Relaxed point defects in Cu2ZnSiTe3S (Cm)

Each is one defect in a periodic cell, named by the atoms that it adds and removes. Nearby atoms may have rearranged, and its site needn't be the most stable one. Unless it was free, the lattice is the bulk crystal's, which may come from another functional.

One interstitial Si atom (Cu12S6Si7Te18Zn6, charge +1, atomic moments summing to 0.6 μB), relaxed in r2SCAN:
49
Lattice="3.9906 -8.2361 -5.7614 4.1595 -8.2361 5.7606 -8.1501 -8.2361 0.0008" pbc="T T T"
S -0.165 -12.366 -4.395
S 3.988 -8.236 -4.308
Si -1.913 -12.388 -3.059
Zn 1.871 -12.322 -3.112
Zn -2.173 -16.455 -2.972
Si 2.2 -8.244 -3.027
Te 2.083 -18.484 -1.573
Te 2.093 -14.461 -1.591
Te 6.07 -14.273 -1.569
Te -6.008 -10.209 -1.649
Te -2.055 -10.38 -1.528
Te 2.009 -10.24 -1.504
Te 2.023 -6.236 -1.504
Te -2.061 -6.139 -1.53
Te -2.047 -18.575 -1.444
Te -2.048 -14.343 -1.443
Cu 0.073 -14.645 -0.068
Cu 0.015 -22.874 -0.013
Cu 4.052 -18.76 0.039
Cu 0.059 -18.356 -0.04
Cu 4.047 -14.215 0.026
Cu -4.083 -10.473 0.028
Cu -0.051 -10.108 0.01
Cu -0.046 -6.361 0.001
Cu -4.093 -5.967 0.029
Cu 0.036 -1.81 -0.038
Cu -4.13 -14.194 0.06
Cu 4.014 -10.489 0.054
Te 0.164 -20.62 1.2
S 0.314 -16.49 1.217
Te 4.328 -16.487 1.194
Te 0.135 -12.397 1.16
Te -3.999 -8.232 1.241
Te 0.134 -4.077 1.174
S 3.993 -12.373 1.342
S -0.186 -8.233 1.284
Te 4.07 -8.232 1.282
S -4.164 -12.314 1.352
Si -1.535 -16.48 2.38
Si 2.22 -12.431 2.626
Zn 6.013 -12.407 2.634
Zn -2.125 -12.331 2.616
Zn 1.714 -8.241 2.618
Zn 2.155 -16.5 2.683
Si -5.921 -12.258 2.659
Si -1.883 -8.24 2.659
Si -4.007 -16.457 4.133
Te -1.857 -14.506 4.115
Te 2.079 -10.439 4.188

S in place of one Cu atom (Cu11S7Si6Te18Zn6, charge +1), loosely relaxed in r2SCAN:
48
Lattice="3.9906 -8.2361 -5.7614 4.1595 -8.2361 5.7606 -8.1501 -8.2361 0.0008" pbc="T T T"
S -0.142 -12.364 -4.475
S 3.968 -8.602 -4.156
Si -1.88 -12.341 -3.15
Zn 1.848 -12.347 -3.116
Zn -1.954 -16.496 -2.988
Si 2.099 -8.315 -2.986
Te 2.071 -18.453 -1.604
Te 2.06 -14.471 -1.572
Te -2.042 -14.318 -1.572
Te 6.096 -14.271 -1.562
Te -2.029 -10.36 -1.582
Te -6.078 -10.187 -1.568
Te -2.037 -18.634 -1.51
Te 1.974 -10.302 -1.459
Te 2.063 -6.235 -1.549
Te -2.054 -6.097 -1.54
Cu 0.023 -18.136 -0.121
Cu -4.183 -5.94 -0.104
Cu 0.018 -1.903 -0.058
Cu 4.06 -18.739 -0.021
Cu 0.012 -14.642 -0.05
Cu -4.083 -14.19 -0.014
Cu 4.049 -14.18 -0.015
Cu -4.064 -10.486 -0.037
Cu 4.045 -10.521 0.002
Cu -0.063 -10.076 0.045
Cu -0.003 -6.396 -0.046
S -0.424 -23.192 0.701
Te 0.142 -20.47 1.131
Te -3.903 -16.475 1.157
Te 4.255 -16.481 1.18
Te 0.177 -12.376 1.178
Te -3.881 -8.222 1.153
Te 0.172 -4.143 1.196
S -0.011 -16.444 1.336
S 4.024 -12.361 1.346
S -4.101 -12.325 1.29
S -0.011 -8.215 1.332
Si -1.793 -16.42 2.624
Zn -2.061 -12.366 2.614
Si -5.843 -12.323 2.594
Si -1.774 -8.219 2.622
Zn 2.011 -16.444 2.658
Si 2.266 -12.357 2.653
Zn 6.039 -12.326 2.663
Zn 2.035 -8.224 2.669
Te -2.033 -14.457 4.129
Te 2.126 -10.362 4.214

Te in place of one Cu atom (Cu11S6Si6Te19Zn6, charge +3), relaxed in r2SCAN:
48
Lattice="3.9906 -8.2361 -5.7614 4.1595 -8.2361 5.7606 -8.1501 -8.2361 0.0008" pbc="T T T"
S -0.115 -12.374 -4.443
S 3.844 -8.593 -4.085
Si -1.787 -12.392 -3.052
Zn 1.893 -12.304 -3.108
Zn -2.182 -16.55 -2.961
Si 2.047 -8.348 -2.936
Te 2.071 -18.403 -1.569
Te 2.115 -14.428 -1.552
Te 5.924 -14.351 -1.612
Te -2.078 -10.382 -1.554
Te -2.003 -14.375 -1.509
Te -6.112 -10.156 -1.544
Te 2.059 -6.255 -1.509
Te -1.983 -6.146 -1.509
Te -2.066 -18.67 -1.446
Te 1.929 -10.309 -1.401
Te 0.452 -22.993 -0.119
Cu 0.021 -18.283 -0.074
Cu 0.073 -14.689 -0.064
Cu 4.06 -18.755 0.012
Cu -4.062 -14.196 -0.016
Cu -4.103 -10.469 -0.006
Cu 3.999 -10.513 0.036
Cu 0.029 -6.41 0.01
Cu -4.064 -5.991 -0.012
Cu -0.031 -1.854 -0.026
Cu 4.053 -14.216 0.116
Cu -0.123 -10.091 0.06
Te 0.184 -12.409 1.147
Te -3.94 -16.461 1.18
Te 4.207 -16.516 1.24
Te -3.978 -8.24 1.227
Te 0.135 -4.139 1.177
Te 0.182 -20.466 1.279
S -0.018 -16.505 1.306
S -4.195 -12.34 1.279
S -0.083 -8.237 1.333
S 3.976 -12.342 1.38
Zn -2.169 -11.976 2.371
Si -1.804 -16.485 2.552
Si -5.926 -12.299 2.625
Zn 1.936 -8.328 2.623
Si -1.83 -8.18 2.648
Zn 1.969 -16.475 2.674
Si 2.226 -12.37 2.7
Zn 5.887 -12.378 2.753
Te -1.533 -14.188 3.77
Te 2.099 -10.376 4.24

Te in place of one Cu atom (Cu11S6Si6Te19Zn6, charge +1), loosely relaxed in r2SCAN:
48
Lattice="3.9906 -8.2361 -5.7614 4.1595 -8.2361 5.7606 -8.1501 -8.2361 0.0008" pbc="T T T"
S -0.096 -12.366 -4.451
S 3.984 -8.876 -4.084
Si -1.812 -12.316 -3.104
Zn 1.889 -12.319 -3.059
Si 2.141 -8.287 -3.06
Zn -2.026 -16.539 -3.015
Te 2.08 -18.465 -1.61
Te 2.019 -14.487 -1.57
Te -2.06 -14.332 -1.592
Te 5.987 -14.309 -1.65
Te -2.016 -18.66 -1.475
Te -2.021 -10.343 -1.535
Te -6.109 -10.154 -1.533
Te 1.957 -10.246 -1.458
Te 2.06 -6.239 -1.54
Te -2.014 -6.11 -1.536
Cu 0.043 -18.051 -0.174
Cu -0.04 -14.643 -0.069
Cu -4.107 -5.948 -0.072
Cu -0.041 -2.003 -0.101
Cu 4.053 -18.757 -0.014
Cu -4.086 -14.192 -0.015
Cu 3.991 -14.215 0.007
Cu -4.083 -10.48 -0.034
Cu 4.024 -10.529 -0.013
Cu -0.057 -10.061 0.049
Cu 0.023 -6.442 -0.037
Te -0.415 -22.943 0.673
Te -3.884 -16.479 1.146
Te 0.19 -12.375 1.129
Te 4.225 -16.499 1.178
Te -3.896 -8.227 1.16
Te 0.189 -4.222 1.217
Te 0.157 -20.237 1.286
S -0.014 -16.418 1.339
S 4.02 -12.368 1.333
S -4.083 -12.33 1.277
S -0.019 -8.231 1.345
Zn -2.032 -12.326 2.55
Si -1.787 -16.413 2.623
Si 2.257 -12.388 2.629
Si -5.812 -12.297 2.586
Zn 2.046 -8.295 2.617
Si -1.784 -8.227 2.628
Zn 1.996 -16.456 2.669
Zn 5.956 -12.307 2.735
Te -1.903 -14.404 4.07
Te 2.098 -10.396 4.186

Te in place of one Cu atom (Cu11S6Si6Te19Zn6, charge +2, atomic moments summing to 0.7 μB), relaxed in r2SCAN:
48
Lattice="3.9906 -8.2361 -5.7614 4.1595 -8.2361 5.7606 -8.1501 -8.2361 0.0008" pbc="T T T"
S -0.12 -12.347 -4.425
S 3.814 -8.652 -4.043
Zn 1.89 -12.348 -3.084
Si -1.799 -12.341 -3.034
Si 1.986 -8.361 -2.955
Zn -2.152 -16.519 -2.946
Te 2.07 -18.436 -1.59
Te 6.112 -14.318 -1.581
Te -6.132 -10.157 -1.568
Te -2.066 -18.669 -1.478
Te 2.088 -14.462 -1.532
Te -2.034 -14.337 -1.497
Te -2.079 -10.34 -1.526
Te 2.026 -6.257 -1.539
Te -1.988 -6.129 -1.522
Te 1.915 -10.316 -1.403
Cu 0.015 -18.316 -0.098
Cu 4.069 -18.748 -0.01
Cu 0.035 -14.691 -0.049
Cu -4.111 -14.194 -0.023
Cu 4.111 -14.2 0.003
Cu 4.014 -10.523 0.006
Cu -4.133 -10.444 -0.017
Cu 0.017 -6.403 0.011
Cu -4.068 -5.968 0.009
Cu -0.042 -1.868 -0.029
Cu -0.118 -10.072 0.07
Te 0.797 -23.097 0.203
Te 0.158 -12.393 1.145
Te -3.954 -16.469 1.154
Te 4.17 -16.493 1.203
S -4.253 -12.32 1.247
Te -3.946 -8.232 1.242
Te 0.103 -4.136 1.172
Te 0.203 -20.509 1.276
S -0.036 -16.537 1.288
S 3.964 -12.358 1.343
S -0.058 -8.222 1.352
Zn -2.239 -12.031 2.37
Si -1.826 -16.474 2.535
Si -5.968 -12.344 2.632
Zn 1.947 -16.466 2.657
Si 2.22 -12.356 2.68
Zn 5.872 -12.378 2.713
Si -1.806 -8.191 2.652
Zn 1.952 -8.221 2.672
Te -1.536 -14.212 3.737
Te 2.103 -10.348 4.209

Te in place of one Zn atom (Cu12S6Si6Te19Zn5, charge +1, atomic moments summing to 0.7 μB), relaxed in r2SCAN:
48
Lattice="3.9906 -8.2361 -5.7614 4.1595 -8.2361 5.7606 -8.1501 -8.2361 0.0008" pbc="T T T"
S 3.22 -8.172 -4.896
S -0.12 -12.326 -4.427
Te -2.881 -16.549 -3.166
Si 1.916 -8.231 -3.157
Zn 1.889 -12.361 -3.109
Si -1.858 -12.322 -3.097
Te 2.094 -18.466 -1.587
Te 2.097 -14.486 -1.588
Te 6.109 -14.315 -1.554
Te 2.109 -10.225 -1.589
Te 2.097 -6.254 -1.575
Te -1.936 -14.301 -1.472
Te -1.979 -10.379 -1.462
Te -6.065 -10.207 -1.48
Te -1.999 -6.15 -1.474
Te -1.921 -18.705 -1.426
Cu 0.013 -22.715 -0.052
Cu 4.08 -18.738 -0.025
Cu 0.121 -18.276 0.038
Cu 0.096 -14.663 0.01
Cu -4.021 -14.191 -0.005
Cu 4.06 -14.198 -0.007
Cu 4.126 -10.559 0.028
Cu 0.104 -10.085 -0.024
Cu 0.091 -6.402 -0.023
Cu 0.007 -1.87 0.004
Cu -4.023 -10.464 0.064
Cu -4.028 -5.979 0.068
Te -3.884 -16.489 1.199
Te 3.971 -16.48 1.203
Te 0.164 -12.384 1.177
Te -3.722 -8.232 1.239
Te 0.163 -4.119 1.184
Te 0.16 -20.553 1.257
S -4.112 -12.359 1.337
S 0.128 -8.244 1.322
S -0.063 -16.467 1.398
S 4.014 -12.387 1.367
Si -5.884 -12.368 2.625
Si -1.641 -8.241 2.604
Si -1.823 -16.463 2.702
Zn 1.876 -16.496 2.747
Zn -2.091 -12.368 2.664
Si 2.244 -12.423 2.669
Zn 6.001 -12.331 2.719
Zn 2.065 -8.262 2.695
Te 2.14 -10.433 4.203
Te -1.892 -14.464 4.267

Cu in place of one S atom (Cu13S5Si6Te18Zn6, charge +1), relaxed in r2SCAN:
48
Lattice="3.9906 -8.2361 -5.7614 4.1595 -8.2361 5.7606 -8.1501 -8.2361 0.0008" pbc="T T T"
Cu 3.893 -8.206 -4.618
S -0.143 -12.353 -4.41
Zn -2.202 -16.479 -3.197
Si -1.901 -12.379 -3.092
Zn 1.84 -12.355 -3.051
Si 2.186 -8.25 -3.09
Te -2.062 -18.569 -1.555
Te -2.06 -14.382 -1.563
Te 2.031 -18.468 -1.503
Te 2.055 -14.482 -1.517
Te 6.099 -14.357 -1.514
Te -2.01 -10.369 -1.546
Te -6.01 -10.226 -1.535
Te 2.01 -10.234 -1.508
Te 2.022 -6.261 -1.5
Te -1.999 -6.122 -1.544
Cu 0.094 -22.65 -0.224
Cu 0.063 -2.036 -0.193
Cu 4.047 -18.714 0.05
Cu -0.049 -18.335 -0.004
Cu -0.012 -14.633 -0.011
Cu -4.092 -14.189 -0.012
Cu -4 -10.528 0.037
Cu 4.042 -10.513 -0.007
Cu -0.022 -10.076 0.026
Cu -0.013 -6.37 0.041
Cu -3.984 -5.954 0.036
Cu 4.062 -14.212 0.055
Te 0.107 -20.614 1.24
Te -3.942 -16.478 1.207
Te 0.137 -12.365 1.198
Te -3.885 -8.249 1.192
Te 0.152 -4.1 1.242
S -0.084 -16.482 1.335
Te 4.209 -16.473 1.267
S -4.107 -12.371 1.364
S 4.009 -12.339 1.361
S -0.062 -8.235 1.358
Si -1.835 -16.474 2.646
Zn 1.899 -16.481 2.663
Si 2.25 -12.352 2.671
Zn 5.987 -12.39 2.711
Si -5.867 -12.344 2.684
Zn -2.106 -12.328 2.683
Si -1.816 -8.244 2.697
Zn 1.956 -8.234 2.668
Te -1.816 -14.475 4.222
Te 2.086 -10.354 4.245

Cu in place of one S atom (Cu13S5Si6Te18Zn6, charge -1), relaxed in r2SCAN:
48
Lattice="3.9906 -8.2361 -5.7614 4.1595 -8.2361 5.7606 -8.1501 -8.2361 0.0008" pbc="T T T"
Cu 3.79 -8.507 -4.475
S -0.163 -12.328 -4.386
Zn -2.295 -15.983 -3.683
Si 1.99 -8.407 -3.21
Si -1.899 -12.288 -3.029
Zn 1.821 -12.341 -3.017
Te -2.097 -18.429 -1.696
Te 2.004 -18.476 -1.561
Te -5.997 -10.269 -1.589
Te 2.014 -6.346 -1.598
Te 2.094 -14.481 -1.515
Te -2.008 -14.322 -1.547
Te -2.035 -10.305 -1.467
Te 1.939 -10.259 -1.45
Te -2.005 -6.066 -1.511
Te 6.31 -14.31 -1.351
Cu 0.073 -2.208 -0.262
Cu -0.127 -18.342 -0.09
Cu -4.113 -14.206 -0.064
Cu 4.084 -10.507 -0.062
Cu 3.995 -18.725 0.018
Cu 0.014 -14.637 -0.015
Cu 4.143 -14.211 0.014
Cu 0.044 -6.39 0.015
Cu -4.041 -5.923 0.032
Cu -4.05 -10.539 0.092
Cu -0.036 -10.038 0.111
Cu 0.543 -22.976 0.288
Te 0.184 -20.615 1.202
Te -3.96 -16.481 1.195
Te 0.144 -12.376 1.217
Te -3.78 -8.228 1.197
S -0.128 -16.503 1.301
Te 3.951 -16.48 1.253
S 4.012 -12.321 1.341
Te 0.135 -4.148 1.302
S -4.184 -12.405 1.36
S 0.045 -8.194 1.429
Si -1.85 -16.485 2.628
Zn -2.148 -12.336 2.625
Zn 1.79 -16.436 2.711
Zn 6.037 -12.45 2.651
Si 2.254 -12.328 2.672
Si -1.742 -8.224 2.676
Si -5.887 -12.326 2.776
Zn 2.043 -8.132 2.778
Te -1.83 -14.465 4.138
Te 2.079 -10.33 4.262

Cu in place of one S atom (Cu13S5Si6Te18Zn6, charge -3), loosely relaxed in r2SCAN:
48
Lattice="3.9906 -8.2361 -5.7614 4.1595 -8.2361 5.7606 -8.1501 -8.2361 0.0008" pbc="T T T"
Cu 3.248 -8.436 -4.821
S -0.173 -12.316 -4.367
Zn -2.709 -16.384 -3.866
Si 1.92 -8.137 -3.113
Si -1.931 -12.351 -3.044
Zn 1.858 -12.268 -3.048
Te -2.142 -14.504 -1.751
Te -2.021 -18.456 -1.664
Te -5.868 -10.336 -1.741
Te 2.061 -14.487 -1.592
Te 2.158 -18.526 -1.547
Te -2.026 -10.354 -1.48
Te 1.98 -10.159 -1.496
Te 1.924 -6.18 -1.466
Te -2.025 -5.98 -1.483
Te 6.283 -14.358 -1.353
Cu -0.12 -14.741 -0.222
Cu -0.009 -18.372 -0.104
Cu -4.087 -14.232 -0.068
Cu 4.122 -10.516 -0.094
Cu 4.075 -14.257 -0.023
Cu 0.4 -22.975 0.06
Cu 4.149 -18.636 0.117
Cu -4.019 -10.57 0.122
Cu 0.003 -10.115 0.085
Cu -0.045 -6.389 0.143
Cu -4.003 -5.95 0.114
Cu 0.769 -1.789 0.187
Te 0.017 -12.521 1.031
Te 0.176 -20.67 1.163
Te -3.989 -16.504 1.215
S 4.01 -12.357 1.237
S -0.113 -16.509 1.258
Te -3.825 -8.275 1.261
Te 0.214 -4.071 1.326
Te 3.839 -16.407 1.364
S -4.153 -12.439 1.399
S 0.101 -8.278 1.448
Zn 5.937 -12.471 2.53
Si -1.829 -16.505 2.588
Zn -2.071 -12.374 2.568
Si -1.726 -8.278 2.647
Si 2.164 -12.063 2.67
Zn 1.709 -16.361 2.819
Si -5.86 -12.366 2.816
Zn 2.067 -8.312 2.919
Te -1.769 -14.514 4.131
Te 2.484 -10.035 4.831

Cu in place of one S atom (Cu13S5Si6Te18Zn6, charge -2, atomic moments summing to 0.6 μB), loosely relaxed in r2SCAN:
48
Lattice="3.9906 -8.2361 -5.7614 4.1595 -8.2361 5.7606 -8.1501 -8.2361 0.0008" pbc="T T T"
Cu 3.239 -8.446 -4.869
S -0.165 -12.312 -4.379
Zn -2.687 -16.421 -3.901
Zn 1.858 -12.285 -3.062
Si 1.9 -8.195 -3.145
Si -1.916 -12.352 -3.043
Te -2.044 -18.457 -1.657
Te -2.106 -14.479 -1.716
Te -5.861 -10.331 -1.74
Te 2.072 -14.465 -1.573
Te 2.115 -18.498 -1.54
Te -2.013 -10.37 -1.456
Te 1.976 -10.18 -1.502
Te 1.959 -6.222 -1.505
Te -2.011 -6.038 -1.467
Te 6.272 -14.352 -1.318
Cu -0.082 -14.662 -0.154
Cu -0.041 -18.358 -0.089
Cu -4.075 -14.221 -0.066
Cu 4.098 -10.495 -0.067
Cu 4.072 -14.238 0.023
Cu 0.405 -22.983 0.075
Cu 4.122 -18.655 0.074
Cu -4.023 -10.567 0.125
Cu 0.015 -10.07 0.094
Cu 0 -6.363 0.118
Cu -4.019 -5.941 0.097
Cu 0.687 -1.842 0.111
Te 0.111 -12.429 1.139
Te 0.185 -20.671 1.16
Te -3.995 -16.484 1.228
Te -3.826 -8.258 1.239
S -0.119 -16.483 1.262
Te 3.832 -16.434 1.337
S 3.998 -12.335 1.292
Te 0.218 -4.071 1.317
S -4.149 -12.434 1.4
S 0.073 -8.234 1.449
Zn 5.985 -12.48 2.548
Si -1.834 -16.495 2.593
Zn -2.08 -12.346 2.597
Si 2.244 -12.21 2.73
Si -1.748 -8.251 2.661
Zn 1.707 -16.427 2.798
Si -5.856 -12.363 2.816
Zn 2.034 -8.243 2.886
Te -1.779 -14.498 4.128
Te 2.407 -10.144 4.66

Cu in place of one S atom (Cu13S5Si6Te18Zn6, charge -4, atomic moments summing to 0.6 μB), loosely relaxed in r2SCAN:
48
Lattice="3.9906 -8.2361 -5.7614 4.1595 -8.2361 5.7606 -8.1501 -8.2361 0.0008" pbc="T T T"
Cu 3.168 -8.266 -5.029
S -0.164 -12.314 -4.352
Zn -2.84 -16.409 -3.886
Si 1.987 -8.188 -3.17
Zn 1.875 -12.285 -3.069
Si -1.932 -12.348 -3.034
Te -2.156 -14.522 -1.769
Te -2.041 -18.437 -1.698
Te -5.928 -10.319 -1.686
Te 2.152 -18.523 -1.569
Te 2.085 -14.496 -1.575
Te -2.04 -10.35 -1.465
Te 1.985 -10.178 -1.5
Te 1.948 -6.213 -1.5
Te -2.006 -6.019 -1.491
Te 6.364 -14.51 -1.133
Cu -0.129 -14.756 -0.246
Cu -0.024 -18.324 -0.144
Cu -4.077 -14.223 -0.064
Cu 4.131 -10.505 -0.094
Cu 4.083 -14.276 0.038
Cu 0.521 -22.881 0.105
Cu 4.125 -18.65 0.108
Cu -4.043 -10.517 0.125
Cu 0.001 -10.108 0.077
Cu -0.012 -6.414 0.121
Cu -3.974 -5.938 0.124
Cu 0.669 -1.806 0.255
Te 0.036 -12.528 0.999
Te 0.184 -20.586 1.159
Te -3.992 -16.491 1.238
S -0.133 -16.496 1.27
S 4.027 -12.349 1.255
Te -3.828 -8.247 1.292
Te 0.149 -4.111 1.303
Te 3.833 -16.447 1.39
S -4.129 -12.406 1.35
S 0.128 -8.286 1.453
Zn 5.97 -12.463 2.542
Zn -2.079 -12.348 2.507
Si -1.839 -16.497 2.616
Si -1.707 -8.269 2.635
Si 2.171 -12.092 2.677
Zn 1.697 -16.389 2.818
Si -5.869 -12.432 2.836
Zn 2.08 -8.3 2.969
Te -1.727 -14.468 4.108
Te 2.456 -10.101 4.812

Cu in place of one Te atom (Cu13S6Si6Te17Zn6, charge -1), relaxed in r2SCAN:
48
Lattice="3.9906 -8.2361 -5.7614 4.1595 -8.2361 5.7606 -8.1501 -8.2361 0.0008" pbc="T T T"
S 3.907 -8.203 -4.466
S -0.212 -12.41 -4.363
Zn -1.844 -16.14 -3.834
Zn 1.887 -12.434 -3.081
Si 2.195 -8.231 -3.124
Si -1.943 -12.323 -3.013
Te -1.974 -18.414 -1.723
Te 2.102 -18.428 -1.575
Te 2.069 -14.591 -1.638
Te -2.021 -14.396 -1.611
Te 2.098 -10.26 -1.592
Te -6.135 -10.21 -1.562
Te 2.069 -6.229 -1.567
Te 6.118 -14.289 -1.514
Te -2.016 -10.288 -1.408
Te -2.132 -6.155 -1.348
Cu -0.015 -18.275 -0.093
Cu 0.021 -14.636 -0.067
Cu -4.148 -10.611 -0.062
Cu 4.179 -10.521 -0.079
Cu -0.003 -22.806 0.001
Cu -4.029 -14.167 -0.021
Cu 4.016 -14.206 -0.009
Cu 0.111 -10.089 0.007
Cu 0.047 -6.407 -0.017
Cu -0.007 -1.849 0.032
Cu 4.049 -18.785 0.053
Cu -4.364 -6.203 0.303
Te 0.154 -20.523 1.191
Te -3.889 -16.486 1.179
Te 4.193 -16.481 1.239
Te 0.191 -12.396 1.194
Cu -3.623 -8.35 1.172
Te 0.192 -4.135 1.203
S -0.015 -16.464 1.331
S 0.223 -8.245 1.334
S 3.991 -12.36 1.358
S -4.095 -12.33 1.373
Si -1.725 -8.318 2.385
Si -1.782 -16.461 2.626
Zn 6.042 -12.353 2.624
Zn 1.955 -16.426 2.734
Si 2.243 -12.395 2.737
Si -5.872 -12.29 2.696
Zn -2.055 -12.314 2.7
Zn 2.102 -8.229 2.726
Te -1.954 -14.482 4.185
Te 2.128 -10.385 4.276

Cu in place of one Te atom (Cu13S6Si6Te17Zn6, charge -3), loosely relaxed in r2SCAN:
48
Lattice="3.9906 -8.2361 -5.7614 4.1595 -8.2361 5.7606 -8.1501 -8.2361 0.0008" pbc="T T T"
S 3.877 -8.207 -4.439
S -0.27 -12.372 -4.284
Zn -1.438 -16.597 -3.975
Si 2.144 -8.192 -3.171
Zn 1.88 -12.411 -3.059
Si -1.995 -12.336 -2.922
Te -1.906 -18.4 -1.799
Te -2.042 -14.509 -1.698
Te 2.057 -14.574 -1.619
Te -6.159 -10.193 -1.586
Te 2.039 -10.199 -1.606
Te 1.985 -6.183 -1.598
Te 2.119 -18.445 -1.54
Te 6.146 -14.327 -1.536
Te -2.133 -10.292 -1.31
Te -2.317 -6.442 -0.91
Cu 4.209 -10.307 -0.258
Cu 0 -18.249 -0.082
Cu -0.045 -14.587 -0.087
Cu -4.062 -14.16 -0.096
Cu 4.051 -14.14 -0.051
Cu -0.009 -22.811 0.034
Cu 0.055 -10.107 0.027
Cu -0.063 -1.834 0.007
Cu 4.064 -18.761 0.107
Cu 0.036 -6.474 0.06
Cu -4.316 -10.33 0.196
Cu -4.545 -6.165 0.432
Cu -3.252 -8.186 0.791
S 4.203 -12.143 1.053
Te 0.153 -20.512 1.213
Te -3.914 -16.422 1.191
Te 0.191 -12.396 1.212
Te 0.18 -4.142 1.206
S -0.028 -16.432 1.346
Te 4.1 -16.401 1.267
S -4.124 -12.307 1.327
S 0.286 -8.3 1.419
Si -1.706 -8.337 2.412
Zn 5.999 -12.302 2.527
Si -1.802 -16.437 2.629
Si 2.535 -12.681 2.602
Zn -2.045 -12.284 2.642
Si -5.865 -12.33 2.671
Zn 2.137 -8.381 2.826
Zn 1.892 -16.38 2.877
Te -1.989 -14.45 4.18
Te 2.118 -10.55 4.263

Cu in place of one Si atom (Cu13S6Si5Te18Zn6, charge -3), loosely relaxed in r2SCAN:
48
Lattice="3.9906 -8.2361 -5.7614 4.1595 -8.2361 5.7606 -8.1501 -8.2361 0.0008" pbc="T T T"
S -4.095 -16.478 -4.538
S -0.147 -12.338 -4.405
Zn -2.285 -16.484 -3.183
Cu 2.283 -8.253 -3.165
Si -1.903 -12.355 -3.095
Zn 1.861 -12.249 -2.974
Te 2.038 -14.478 -1.574
Te -2.056 -14.357 -1.551
Te -6.073 -10.241 -1.602
Te -2.049 -18.592 -1.53
Te 2.047 -18.468 -1.548
Te 6.103 -14.342 -1.515
Te -2.025 -10.364 -1.531
Te 2.038 -10.196 -1.506
Te 2.043 -6.279 -1.526
Te -2.033 -6.122 -1.512
Cu 0.025 -22.861 -0.028
Cu 4.054 -18.692 0.039
Cu -0.014 -18.318 -0.007
Cu -0.013 -14.632 -0.035
Cu 4.017 -14.252 0.031
Cu -4.141 -14.152 -0.015
Cu 4.01 -10.56 0.005
Cu -4.077 -10.511 -0.007
Cu 0.022 -10.092 0.001
Cu 0.039 -6.372 0.016
Cu -4.094 -5.936 -0.001
Cu 0.062 -1.856 -0.039
Te 0.159 -20.603 1.202
Te -3.93 -16.474 1.174
Te 0.144 -12.381 1.219
Te -3.913 -8.241 1.207
Te 0.118 -4.103 1.235
S -0.06 -16.466 1.334
Te 4.205 -16.474 1.25
S -0.047 -8.243 1.346
S 4.019 -12.386 1.372
S -4.14 -12.338 1.367
Si -1.822 -16.469 2.641
Zn 2.019 -16.472 2.586
Si 2.264 -12.372 2.682
Si -5.916 -12.349 2.673
Zn -2.111 -12.339 2.657
Si -1.803 -8.239 2.653
Zn 1.977 -8.237 2.673
Zn 6.028 -12.463 2.763
Te -1.933 -14.464 4.188
Te 2.138 -10.37 4.25

Cu in place of one Si atom (Cu13S6Si5Te18Zn6, charge -2, atomic moments summing to 0.8 μB), loosely relaxed in r2SCAN:
48
Lattice="3.9906 -8.2361 -5.7614 4.1595 -8.2361 5.7606 -8.1501 -8.2361 0.0008" pbc="T T T"
S -4.078 -16.526 -4.505
S -0.147 -12.346 -4.414
Zn -2.252 -16.475 -3.152
Cu 2.254 -8.206 -3.193
Si -1.899 -12.361 -3.097
Zn 1.872 -12.259 -3.014
Te 2.044 -14.469 -1.562
Te -6.052 -10.252 -1.599
Te -2.044 -18.592 -1.518
Te 2.045 -18.466 -1.545
Te -2.056 -14.347 -1.535
Te 6.118 -14.349 -1.504
Te -2.021 -10.356 -1.544
Te 2.017 -10.186 -1.526
Te 2.046 -6.264 -1.521
Te -2.029 -6.117 -1.522
Cu 0.087 -1.865 -0.054
Cu 0.043 -22.901 0.001
Cu 4.061 -18.706 0.023
Cu -0.012 -18.326 0.002
Cu -0.012 -14.63 -0.032
Cu -4.141 -14.152 -0.003
Cu 4.028 -14.247 0.035
Cu 3.995 -10.555 -0.021
Cu -4.06 -10.505 0.002
Cu 0.007 -10.097 0.007
Cu 0.035 -6.371 0.013
Cu -4.084 -5.945 -0.005
Te 0.16 -20.615 1.204
Te -3.934 -16.472 1.177
Te 4.172 -16.493 1.25
Te 0.144 -12.374 1.208
Te -3.911 -8.237 1.209
Te 0.122 -4.109 1.232
S -0.078 -16.465 1.331
S -0.05 -8.24 1.346
S 4.017 -12.377 1.358
S -4.146 -12.336 1.371
Si -1.832 -16.475 2.645
Zn 1.978 -16.458 2.593
Zn 6.026 -12.453 2.737
Si 2.264 -12.359 2.682
Si -5.92 -12.348 2.684
Zn -2.128 -12.331 2.658
Si -1.808 -8.232 2.659
Zn 1.976 -8.237 2.675
Te -1.929 -14.466 4.198
Te 2.145 -10.365 4.249

Zn in place of one S atom (Cu12S5Si6Te18Zn7, charge -2), loosely relaxed in r2SCAN:
48
Lattice="3.9906 -8.2361 -5.7614 4.1595 -8.2361 5.7606 -8.1501 -8.2361 0.0008" pbc="T T T"
Zn 3.461 -8.273 -4.731
S -0.164 -12.344 -4.369
Zn -2.452 -16.69 -3.671
Si 1.873 -8.133 -3.052
Si -1.916 -12.417 -3.043
Zn 1.841 -12.313 -3.03
Te -2.142 -14.568 -1.749
Te -5.878 -10.344 -1.674
Te -1.986 -18.539 -1.581
Te 2.026 -14.517 -1.564
Te 2.183 -18.556 -1.506
Te -2.009 -10.415 -1.488
Te 1.998 -10.183 -1.497
Te -2.017 -6.03 -1.481
Te 6.108 -14.384 -1.424
Te 1.92 -6.19 -1.427
Cu 0.171 -22.672 -0.258
Cu -0.147 -14.77 -0.187
Cu 0.04 -18.391 -0.055
Cu -4.072 -14.256 -0.062
Cu 4.109 -10.523 -0.056
Cu 4.206 -18.656 0.124
Cu 3.994 -14.24 0.054
Cu -3.981 -10.616 0.122
Cu 0.013 -10.156 0.09
Cu -3.982 -5.968 0.124
Cu -0.056 -6.424 0.164
Cu 0.735 -1.819 0.253
Te 0.026 -12.545 1.063
Te 0.137 -20.661 1.227
Te -3.975 -16.513 1.229
Te -3.798 -8.308 1.238
S -0.107 -16.529 1.294
S 3.975 -12.347 1.295
Te 0.195 -4.101 1.343
Te 3.864 -16.435 1.368
S -4.136 -12.466 1.412
S 0.07 -8.324 1.449
Si -1.83 -16.539 2.619
Zn 5.897 -12.464 2.595
Zn -2.063 -12.391 2.608
Si 2.133 -12.101 2.726
Si -1.731 -8.313 2.689
Zn 1.727 -16.42 2.835
Si -5.863 -12.382 2.787
Zn 2.053 -8.357 2.876
Te -1.76 -14.542 4.173
Te 2.522 -10.058 4.8
